Relaxed surfaces of SOF2 (P21/c)

Miller indices refer to the conventional cell with roughly a = 5.2 Å, b = 4.3 Å, c = 12.3 Å, beta = 99.0°. A slab's termination, or an adsorbate's site, needn't be the most stable one. Unless it was free, the lattice is the bulk crystal's, which may come from another functional.

A (11-1) slab (32 F, 16 O and 16 S atoms), relaxed in r2SCAN+rVV10:
64
Lattice="6.494 0 0 2.5757 11.8583 0 0 0 26.5666" pbc="T T F"
F 6.978 4.554 6.662
F 3.668 0.625 7.36
O 1.511 2.632 7.71
O 4.781 2.751 7.689
S 0.971 3.91 8.039
F 2.246 4.898 8.127
F 3.749 10.847 8.302
S 4.205 1.688 8.444
S 5.011 9.976 8.731
F 6.872 6.982 8.786
F 5.426 0.737 8.859
S 1.729 7.8 9.068
O 4.478 8.887 9.494
O 7.778 9.093 9.495
F 4.497 5.247 9.832
F 5.501 11.042 9.809
F 2.055 6.993 10.395
F 1.095 1.289 10.539
O 5.4 3.24 10.824
O 2.192 3.419 10.816
S 4.938 4.542 11.193
F 6.27 5.435 11.309
S 1.684 2.335 11.6
F 7.688 11.468 11.571
F 2.946 1.413 11.92
S 2.478 10.569 11.858
F 4.378 7.473 12.082
S 5.716 8.346 12.227
O 8.493 9.458 12.625
O 5.265 9.645 12.624
F 3.057 11.601 12.937
F 2.035 5.852 12.993
F 5.124 1.861 13.63
F 6.145 7.61 13.573
O 2.915 3.817 13.942
O 6.181 4.004 13.941
S 2.464 5.116 14.34
F 3.803 5.989 14.485
F 2.659 0.191 14.646
S 5.703 2.893 14.708
F 0.492 1.994 14.996
S 6.497 11.127 14.966
F 1.911 8.026 15.258
S 3.243 8.92 15.374
O 2.781 10.222 15.743
O 5.989 10.043 15.751
F 4.51 0.315 16.027
F 6.125 6.469 16.171
F 3.683 8.214 16.735
F 2.679 2.42 16.758
O 6.896 4.369 17.071
O 3.702 4.575 17.072
S 6.451 5.662 17.498
F 6.672 0.867 17.707
S 3.17 3.486 17.836
F 7.802 6.48 17.781
S 3.975 11.774 18.123
F 4.431 2.615 18.265
F 5.934 8.563 18.44
S 7.209 9.552 18.528
O 3.399 10.711 18.877
O 6.669 10.83 18.856
F 1.937 0.979 19.207
F 7.697 8.908 19.905

A (110) slab (32 F, 16 O and 16 S atoms), relaxed in r2SCAN+rVV10 with the first 30 atoms held:
64
Lattice="6.494 0 0 -1.4572 11.7416 0 0 0 24.8995" pbc="T T F"
F 3.534 1.057 9.937
S 4.147 7.736 10.286
F 0.444 5.071 10.379
S 0.916 9.97 10.516
F -0.354 10.933 10.466
O 1.334 2.861 10.741
O 4.617 3.033 10.786
O 0.42 8.709 10.978
O 3.702 8.881 11.023
S 4.121 1.772 11.248
F 5.39 0.808 11.298
F 4.593 6.671 11.385
S 0.89 4.006 11.478
F 2.23 4.814 11.828
F 1.503 10.685 11.827
F 1.073 0.751 13.073
F 0.346 6.622 13.071
S 1.686 7.431 13.422
F 4.477 4.766 13.514
F 3.679 10.628 13.602
S 4.949 9.665 13.652
O 5.367 2.556 13.877
O 2.156 2.727 13.921
O 4.453 8.403 14.114
O 1.241 8.575 14.158
F 2.929 0.503 14.433
S 1.66 1.466 14.383
F 2.132 6.365 14.521
S 4.923 3.7 14.613
F -0.958 10.38 14.962
F 5.385 7.208 6.609
F 6.081 1.365 6.699
F 2.919 5.373 7.15
S 0.209 7.948 7.122
F 2.188 11.208 7.222
S 3.466 10.265 7.35
O 3.879 3.188 7.556
O 0.664 3.353 7.57
O 2.961 8.997 7.782
O -0.259 9.13 7.783
S 0.121 2.115 8.022
F 1.365 1.117 8.159
S 3.368 4.313 8.266
F 0.481 6.89 8.27
F 4.665 5.182 8.666
F 3.983 10.987 8.673
F 2.804 6.935 9.931
F -0.228 4.501 14.968
F 5.087 0.45 16.226
F 4.405 6.255 16.233
F 2.094 4.546 16.63
S -0.792 7.123 16.633
F 1.211 10.32 16.74
S 2.455 9.321 16.877
O 2.834 2.306 17.117
O 6.109 2.44 17.118
O 1.912 8.083 17.33
O 5.19 8.248 17.344
S 5.604 1.171 17.549
F 0.387 0.228 17.678
F -0.343 6.064 17.75
S 2.366 3.488 17.777
F 2.989 10.071 18.2
F 3.685 4.229 18.291

A (010) slab (24 F, 12 O and 12 S atoms), relaxed in r2SCAN+rVV10:
48
Lattice="5.1176 0 0 -1.8491 11.6863 0 0 0 25.8956" pbc="T T F"
O 3.509 2.96 6.619
F 2.27 0.883 6.822
F 4.584 0.796 6.859
S 3.459 1.795 7.43
S -0.159 9.912 8.212
F 1.282 10.485 8.623
O 0.863 2.828 8.752
F -0.278 4.956 8.849
F 2.035 4.938 8.872
O -0.276 8.677 8.925
F -0.941 10.988 9.076
S 0.857 4.045 9.5
S 2.389 7.661 10.308
O 3.434 3.013 10.779
F 2.212 0.938 10.917
F 4.521 0.86 10.878
F 1.164 6.841 10.93
F 3.475 6.693 10.952
O 2.452 8.87 11.073
S 3.414 1.801 11.538
S -0.086 9.89 12.352
O 0.806 2.835 12.782
F 2.054 4.891 12.927
F -0.257 4.997 12.885
F 1.13 10.734 12.969
F -1.182 10.841 13.011
O -0.118 8.679 13.113
S 0.839 4.047 13.543
S 2.49 7.644 14.358
O 3.376 3.027 14.822
F 4.399 0.85 14.944
F 2.088 0.998 14.965
F 3.596 6.703 15.018
F 1.288 6.781 14.978
O 2.509 8.856 15.117
S 3.314 1.818 15.588
S -0.067 9.888 16.395
F -0.017 5.145 16.82
O 0.649 2.834 16.97
F -1.203 10.799 17.046
F 1.11 10.781 17.024
O -0.061 8.671 17.143
F 2.206 4.641 17.273
S 0.766 4.069 17.684
S 2.535 7.638 18.466
F 3.659 6.64 19.037
F 1.345 6.727 19.073
O 2.585 8.803 19.276

A (111) slab (32 F, 16 O and 16 S atoms), relaxed in r2SCAN+rVV10 with the first 30 atoms held:
64
Lattice="6.494 0 0 1.0039 12.4484 0 0 0 26.7296" pbc="T T F"
F 4.691 5.506 11.057
F 7.054 7.414 11.096
S 3.377 10.826 11.086
F 3.534 1.26 11.238
O 2.881 9.489 11.215
O 6.163 9.644 11.302
F 2.107 11.771 11.28
F 5.39 0.677 12.492
O 1.334 2.804 12.47
F 3.964 11.188 12.534
O 4.617 2.959 12.557
S 4.121 1.622 12.686
F 0.444 5.034 12.676
F 2.807 6.943 12.715
S 4.147 7.637 13.258
S 0.89 3.726 13.471
F 2.23 4.421 14.014
S 0.916 9.741 14.043
F 4.593 6.329 14.053
F 1.073 0.175 14.196
O 6.914 8.404 14.173
F 6.14 10.686 14.238
O 3.702 8.559 14.259
O 5.367 1.719 15.428
F 3.933 12.041 15.449
O 2.156 1.874 15.514
F 1.503 10.103 15.492
S 1.66 0.537 15.644
F 4.477 3.949 15.634
F 6.84 5.857 15.673
F 1.332 9.26 6.614
S 2.642 9.88 7.297
F 2.989 8.541 8.068
S 5.895 11.975 8.125
F 3.622 0.481 8.237
F 6.068 2.369 8.189
O 5.373 10.642 8.189
O 2.152 10.793 8.284
O 3.873 3.874 9.482
O 0.679 4.084 9.496
F 1.339 1.758 9.554
F 2.971 6.114 9.623
F 6.398 12.306 9.596
S 6.608 2.785 9.654
F 5.295 8.041 9.727
S 6.619 8.72 10.305
S 3.379 4.803 10.447
S 1.657 6.56 16.283
S 4.912 2.643 16.425
F 6.235 3.322 17.003
F 2.066 5.249 17.107
S 4.923 8.578 17.075
F 6.137 11.506 17.134
O 4.358 7.279 17.234
O 1.163 7.489 17.247
F 3.698 9.605 17.175
O 2.885 0.57 18.446
O 6.157 0.721 18.54
F 5.463 8.994 18.54
F 1.415 10.882 18.492
S 6.64 11.837 18.605
F 2.048 2.822 18.661
S 2.395 1.483 19.433
F 3.705 2.103 20.116

A (012) slab (32 F, 16 O and 16 S atoms), relaxed in r2SCAN+rVV10:
64
Lattice="5.1176 0 0 -1.8491 14.1598 0 0 0 25.4966" pbc="T T F"
O 0.779 7.704 6.676
O 1.477 0.475 6.861
S 1.605 1.891 7.014
F -0.582 4.77 7.423
F 2.221 4.834 7.436
F 3.404 11.835 7.405
S 2.292 12.967 7.435
F 1.092 11.928 7.476
F 3.067 2.105 7.644
S 0.825 8.188 8.013
F 2.055 9.233 8.059
F -0.257 9.368 8.101
F 0.863 2.255 8.366
S 3.401 5.177 8.476
O 3.43 6.601 8.555
O 2.354 13.534 8.75
O 0.826 5.255 10.089
O -0.197 12.171 10.334
S -0.149 13.599 10.404
F 4.519 2.429 10.721
F 2.211 2.481 10.793
F 3.495 9.451 10.809
F 1.184 9.567 10.829
S 2.4 10.605 10.789
S 0.852 5.823 11.403
F 2.072 6.863 11.38
F -0.24 6.983 11.39
F 1.085 13.925 11.373
F -1.222 14.012 11.505
S 3.413 2.839 11.796
O 3.437 4.268 11.845
O 2.431 11.182 12.101
O 0.837 2.978 13.395
O -0.169 9.892 13.651
S -0.144 11.321 13.701
F 4.491 0.148 13.991
F 2.183 0.235 14.124
F 3.508 7.177 14.107
F 1.197 7.297 14.117
S 2.416 8.336 14.093
S 0.868 3.555 14.707
F 2.085 4.593 14.667
F -0.226 4.709 14.687
F 1.057 11.679 14.704
F -1.251 11.731 14.776
S 3.417 0.561 15.093
O 3.466 1.989 15.163
O 2.442 8.905 15.408
O 0.914 0.626 16.747
O -0.161 7.559 16.942
S -0.133 8.983 17.021
F 2.406 11.905 17.13
F 3.526 4.792 17.396
F 1.214 4.927 17.437
S 2.444 5.972 17.483
F 0.201 12.055 17.852
F 2.177 2.231 18.021
S 0.976 1.192 18.062
F -0.136 2.325 18.092
F 1.047 9.326 18.061
F 3.85 9.39 18.073
S 1.664 12.269 18.482
O 1.791 13.685 18.636
O 2.489 6.455 18.82

A (011) slab (24 F, 12 O and 12 S atoms), relaxed in r2SCAN+rVV10:
48
Lattice="5.1176 0 0 -1.8491 12.3512 0 0 0 25.2905" pbc="T T F"
O 0.771 4.586 6.647
F 2.006 6.439 7.613
F -0.307 6.527 7.624
S 0.8 5.383 7.823
F 2.233 1.922 8.059
F 4.548 1.896 8.074
S -0.188 11.237 8.494
O 3.406 3.934 8.704
O -0.297 9.858 8.852
S 3.398 2.534 8.982
F 1.272 11.68 8.996
F -0.933 12.047 9.639
S 2.341 8.46 9.855
F 3.438 7.363 10.192
F 1.127 7.483 10.206
O 0.839 3.069 10.537
O 2.387 9.395 10.941
F 2.073 4.966 11.368
F -0.24 5.067 11.353
S 0.862 3.956 11.659
F 4.553 0.485 11.876
F 2.244 0.554 11.931
O 3.469 2.557 12.473
S -0.177 9.892 12.489
S 3.446 1.165 12.801
O -0.201 8.5 12.818
F 1.024 10.503 13.36
F -1.284 10.572 13.415
S 2.406 7.101 13.632
F 3.508 5.991 13.938
F 1.196 6.091 13.922
O 0.881 1.663 14.349
O 2.429 7.989 14.754
F 2.141 3.575 15.085
F -0.17 3.694 15.098
S 0.928 2.598 15.436
F 2.352 11.362 15.652
S -0.129 8.523 16.309
F 0.147 11.728 16.295
O 3.565 1.2 16.438
O -0.138 7.124 16.587
S 1.608 12.171 16.797
F 1.035 9.135 17.232
F -1.28 9.161 17.216
S 2.468 5.675 17.467
F 3.576 4.53 17.666
F 1.263 4.618 17.677
O 2.497 6.471 18.643
